Relaxed structures from a DFT study of N2H4 adsorbed on Mo(110), with half a layer of O in threefold hollows (2×1)

They can include metastable forms and reference structures, such as a clean host or a free molecule. Learned potentials proposed many of the starting structures, and made any amorphous part.

A slab (H4Mo64N2O8), relaxed in r2SCAN+rVV10 with the first 32 atoms held:
78
Lattice="10.8912 0 0 -3.6304 10.2683 0 0 0 25" pbc="T T F"
Mo 0.908 1.284 5
Mo 3.63 1.284 5
Mo 6.353 1.284 5
Mo 9.076 1.284 5
Mo 0 3.851 5
Mo 2.723 3.851 5
Mo 5.446 3.851 5
Mo 8.168 3.851 5
Mo -0.908 6.418 5
Mo 1.815 6.418 5
Mo 4.538 6.418 5
Mo 7.261 6.418 5
Mo -1.815 8.985 5
Mo 0.908 8.985 5
Mo 3.63 8.985 5
Mo 6.353 8.985 5
Mo 0 0 7.223
Mo 2.723 0 7.223
Mo 5.446 0 7.223
Mo 8.168 0 7.223
Mo -0.908 2.567 7.223
Mo 1.815 2.567 7.223
Mo 4.538 2.567 7.223
Mo 7.261 2.567 7.223
Mo -1.815 5.134 7.223
Mo 0.908 5.134 7.223
Mo 3.63 5.134 7.223
Mo 6.353 5.134 7.223
Mo -2.723 7.701 7.223
Mo 0 7.701 7.223
Mo 2.723 7.701 7.223
Mo 5.446 7.701 7.223
Mo 3.607 1.298 9.426
Mo 9.047 1.289 9.428
Mo 2.703 3.863 9.43
Mo 1.798 6.436 9.426
Mo 7.256 6.427 9.434
Mo 0.889 9.007 9.419
Mo 6.338 8.998 9.43
Mo 0.897 1.292 9.488
Mo 6.343 1.285 9.47
Mo -0.012 3.869 9.486
Mo 5.448 3.851 9.487
Mo 8.149 3.873 9.453
Mo -0.906 6.432 9.476
Mo 4.531 6.425 9.479
Mo -1.819 8.995 9.481
Mo 3.625 8.989 9.482
Mo 5.342 0.099 11.616
Mo 10.791 0.069 11.642
Mo 4.428 2.644 11.628
Mo 9.911 2.605 11.57
Mo 3.5 5.223 11.626
Mo 2.621 7.789 11.625
Mo 8.065 7.76 11.629
Mo 1.843 2.533 11.707
Mo 0.916 5.101 11.688
Mo 6.332 5.112 11.68
Mo 8.916 5.197 11.744
Mo 0.023 7.673 11.676
Mo 5.466 7.675 11.695
Mo -0.888 10.238 11.695
Mo 4.548 10.24 11.692
Mo 7.31 2.568 11.763
O 1.309 0.905 12.826
O 6.75 0.876 12.84
O 0.391 3.457 12.837
O 5.794 3.5 12.838
O 4.931 6.053 12.816
O -1.412 8.608 12.807
O 4.035 8.613 12.814
O -0.411 6.105 12.85
N 8.158 3.072 13.95
N 8.868 4.334 13.911
H -1.021 4.149 14.031
H 7.212 3.236 14.296
H 8.624 2.397 14.554
H 8.561 4.959 14.654

A slab (H4Mo64N2O8), relaxed in rev-vdW-DF2 with the first 32 atoms held:
78
Lattice="10.9054 0 0 -3.6351 10.2817 0 0 0 25.0325" pbc="T T F"
Mo 0.909 1.286 5.006
Mo 3.635 1.286 5.006
Mo 6.361 1.286 5.006
Mo 9.088 1.286 5.006
Mo 0 3.856 5.006
Mo 2.727 3.856 5.006
Mo 5.453 3.856 5.006
Mo 8.179 3.856 5.006
Mo -0.909 6.426 5.006
Mo 1.817 6.426 5.006
Mo 4.544 6.426 5.006
Mo 7.27 6.426 5.006
Mo -1.817 8.997 5.006
Mo 0.909 8.997 5.006
Mo 3.635 8.997 5.006
Mo 6.361 8.997 5.006
Mo 0 0 7.232
Mo 2.727 0 7.232
Mo 5.453 0 7.232
Mo 8.179 0 7.232
Mo -0.909 2.57 7.232
Mo 1.817 2.57 7.232
Mo 4.544 2.57 7.232
Mo 7.27 2.57 7.232
Mo -1.817 5.141 7.232
Mo 0.909 5.141 7.232
Mo 3.635 5.141 7.232
Mo 6.361 5.141 7.232
Mo -2.727 7.711 7.232
Mo 0 7.711 7.232
Mo 2.727 7.711 7.232
Mo 5.453 7.711 7.232
Mo 3.623 1.294 9.441
Mo 9.061 1.303 9.442
Mo 8.155 3.871 9.434
Mo 1.809 6.434 9.445
Mo 7.252 6.452 9.432
Mo 0.893 9.009 9.443
Mo 6.344 9.028 9.433
Mo 0.901 1.287 9.482
Mo 6.339 1.305 9.508
Mo -0.013 3.864 9.485
Mo 2.73 3.873 9.46
Mo 5.437 3.876 9.513
Mo -0.918 6.434 9.492
Mo 4.544 6.446 9.485
Mo -1.825 9 9.491
Mo 3.625 9.006 9.496
Mo 10.78 0.091 11.646
Mo 1.757 2.522 11.613
Mo 9.858 2.663 11.649
Mo 8.96 5.227 11.639
Mo 2.613 7.765 11.649
Mo 8.068 7.804 11.634
Mo 5.327 0.098 11.66
Mo 7.268 2.549 11.704
Mo 0.886 5.108 11.687
Mo 6.36 5.116 11.681
Mo 3.467 5.186 11.738
Mo 0.015 7.678 11.711
Mo 5.461 7.697 11.682
Mo -0.914 10.242 11.696
Mo 4.542 10.258 11.71
Mo 4.408 2.567 11.754
O 1.334 0.915 12.848
O 0.426 3.472 12.844
O -0.517 6.044 12.841
O -1.422 8.612 12.839
O 4.023 8.62 12.831
O 6.771 0.912 12.862
O 5.937 3.514 12.887
O 5.041 6.121 12.858
N 3.61 2.895 13.888
N 3.442 4.348 13.92
H 2.72 2.444 14.145
H 4.329 4.773 14.234
H 4.336 2.609 14.561
H 2.686 4.612 14.563

A slab (H4Mo64N2O8), relaxed in vdW-DF2 with the first 32 atoms held:
78
Lattice="11.1831 0 0 -3.7277 10.5435 0 0 0 25.67" pbc="T T F"
Mo 0.932 1.318 5.134
Mo 3.727 1.318 5.134
Mo 6.523 1.318 5.134
Mo 9.319 1.318 5.134
Mo 0 3.954 5.134
Mo 2.796 3.954 5.134
Mo 5.592 3.954 5.134
Mo 8.387 3.954 5.134
Mo -0.932 6.59 5.134
Mo 1.864 6.59 5.134
Mo 4.66 6.59 5.134
Mo 7.456 6.59 5.134
Mo -1.864 9.226 5.134
Mo 0.932 9.226 5.134
Mo 3.727 9.226 5.134
Mo 6.523 9.226 5.134
Mo 0 0 7.417
Mo 2.796 0 7.417
Mo 5.592 0 7.417
Mo 8.387 0 7.417
Mo -0.932 2.636 7.417
Mo 1.864 2.636 7.417
Mo 4.66 2.636 7.417
Mo 7.456 2.636 7.417
Mo -1.864 5.272 7.417
Mo 0.932 5.272 7.417
Mo 3.727 5.272 7.417
Mo 6.523 5.272 7.417
Mo -2.796 7.907 7.417
Mo 0 7.907 7.417
Mo 2.796 7.907 7.417
Mo 5.592 7.907 7.417
Mo 0.93 1.323 9.726
Mo 3.714 1.328 9.68
Mo 9.292 1.339 9.682
Mo -0.01 3.963 9.727
Mo 2.804 3.976 9.707
Mo 8.365 3.97 9.674
Mo -0.937 6.599 9.734
Mo 1.853 6.598 9.683
Mo 4.663 6.611 9.732
Mo 7.437 6.618 9.671
Mo -1.868 9.23 9.734
Mo 0.919 9.24 9.687
Mo 3.722 9.236 9.74
Mo 6.506 9.259 9.673
Mo 6.503 1.34 9.751
Mo 5.579 3.974 9.76
Mo 11.035 0.087 11.943
Mo 1.817 2.567 11.913
Mo 10.092 2.725 11.945
Mo 9.174 5.358 11.934
Mo 8.259 8.001 11.93
Mo 5.441 0.116 11.958
Mo 7.474 2.604 12.005
Mo 0.924 5.222 11.988
Mo 6.546 5.237 11.982
Mo 3.529 5.334 12.041
Mo 0.036 7.86 12.016
Mo 2.669 7.941 11.952
Mo 5.622 7.883 11.987
Mo -0.925 10.487 11.999
Mo 4.674 10.505 12.014
Mo 4.505 2.61 12.061
O 1.356 0.92 13.144
O 0.432 3.543 13.14
O -0.533 6.184 13.139
O -1.461 8.816 13.138
O 4.111 8.826 13.128
O 6.946 0.924 13.161
O 6.086 3.597 13.178
O 5.178 6.268 13.156
N 3.728 2.978 14.304
N 3.548 4.463 14.327
H 2.848 2.545 14.592
H 4.433 4.879 14.631
H 4.456 2.715 14.973
H 2.816 4.713 14.993

A slab (H4Mo64N2O8), relaxed in RPBE with the first 32 atoms held:
78
Lattice="10.9969 0 0 -3.6656 10.3679 0 0 0 25.2425" pbc="T T F"
Mo 0.917 1.297 5.048
Mo 3.665 1.297 5.048
Mo 6.415 1.297 5.048
Mo 9.164 1.297 5.048
Mo 0 3.888 5.048
Mo 2.749 3.888 5.048
Mo 5.499 3.888 5.048
Mo 8.247 3.888 5.048
Mo -0.917 6.48 5.048
Mo 1.833 6.48 5.048
Mo 4.582 6.48 5.048
Mo 7.331 6.48 5.048
Mo -1.833 9.072 5.048
Mo 0.917 9.072 5.048
Mo 3.665 9.072 5.048
Mo 6.415 9.072 5.048
Mo 0 0 7.293
Mo 2.749 0 7.293
Mo 5.499 0 7.293
Mo 8.247 0 7.293
Mo -0.917 2.592 7.293
Mo 1.833 2.592 7.293
Mo 4.582 2.592 7.293
Mo 7.331 2.592 7.293
Mo -1.833 5.184 7.293
Mo 0.917 5.184 7.293
Mo 3.665 5.184 7.293
Mo 6.415 5.184 7.293
Mo -2.749 7.776 7.293
Mo 0 7.776 7.293
Mo 2.749 7.776 7.293
Mo 5.499 7.776 7.293
Mo 3.653 1.308 9.526
Mo 9.137 1.314 9.519
Mo 2.753 3.905 9.546
Mo 8.224 3.904 9.512
Mo 1.825 6.488 9.527
Mo 7.313 6.506 9.511
Mo 0.9 9.086 9.524
Mo 6.397 9.103 9.512
Mo 0.911 1.3 9.563
Mo 6.391 1.316 9.588
Mo -0.012 3.897 9.564
Mo 5.483 3.909 9.597
Mo -0.923 6.488 9.571
Mo 4.582 6.499 9.569
Mo -1.839 9.077 9.571
Mo 3.656 9.081 9.576
Mo 10.87 0.088 11.734
Mo 1.772 2.535 11.718
Mo 9.941 2.683 11.735
Mo 9.042 5.272 11.727
Mo 2.638 7.832 11.741
Mo 8.14 7.871 11.724
Mo 5.372 0.103 11.751
Mo 7.334 2.565 11.797
Mo 0.897 5.145 11.785
Mo 3.502 5.23 11.836
Mo 6.422 5.158 11.777
Mo 0.016 7.737 11.808
Mo 5.509 7.756 11.78
Mo -0.922 10.323 11.795
Mo 4.579 10.337 11.806
Mo 4.447 2.596 11.864
O 0.424 3.492 12.946
O -0.515 6.088 12.947
O -1.429 8.676 12.946
O 4.059 8.685 12.938
O 1.339 0.908 12.952
O 6.834 0.913 12.966
O 6.014 3.545 12.992
O 5.101 6.169 12.965
N 3.665 2.941 14.069
N 3.467 4.398 14.098
H 2.786 2.484 14.334
H 4.343 4.835 14.409
H 4.387 2.672 14.748
H 2.72 4.646 14.753
